Relaxed crystal structures

Ag2ZnIn2S5 (Cm), relaxed in r2SCAN+rVV10:
{"group": "Cm", "cell": {"a": 20.887, "b": 3.964, "c": 5.815, "beta": 106.1}, "sites": [["Ag", "2a", 0, 0, 0], ["Ag", "2a", 0.2125, 0, 0.2072], ["Zn", "2a", 0.4122, 0, 0.4141], ["In", "2a", 0.6035, 0, 0.6135], ["In", "2a", 0.8094, 0, 0.8018], ["S", "2a", 0.1069, 0, 0.8713], ["S", "2a", 0.3171, 0, 0.0697], ["S", "2a", 0.5037, 0, 0.2747], ["S", "2a", 0.7063, 0, 0.4751], ["S", "2a", 0.9034, 0, 0.622]]}

Ag2ZnIn2S5 (C2221), relaxed in r2SCAN+rVV10:
{"group": "C222_1", "cell": {"a": 5.705, "b": 28.28, "c": 5.741}, "sites": [["Ag", "4b", 0, 0.4492, 0.25], ["Ag", "4b", 0, 0.8442, 0.25], ["Zn", "4b", 0, 0.2492, 0.25], ["In", "4b", 0, 0.0521, 0.25], ["In", "4b", 0, 0.6547, 0.25], ["S", "4a", 0.2392, 0, 0], ["S", "8c", 0.7487, 0.1033, 0.0065], ["S", "8c", 0.2576, 0.207, 0.0033]]}

AgZn2GaS4 (I-42m), relaxed in r2SCAN+rVV10:
{"group": "I-42m", "cell": {"a": 5.531, "c": 10.587}, "sites": [["Ag", "2a", 0, 0, 0], ["Zn", "4d", 0, 0.5, 0.25], ["Ga", "2b", 0, 0, 0.5], ["S", "8i", 0.2318, 0.2318, 0.3702]]}
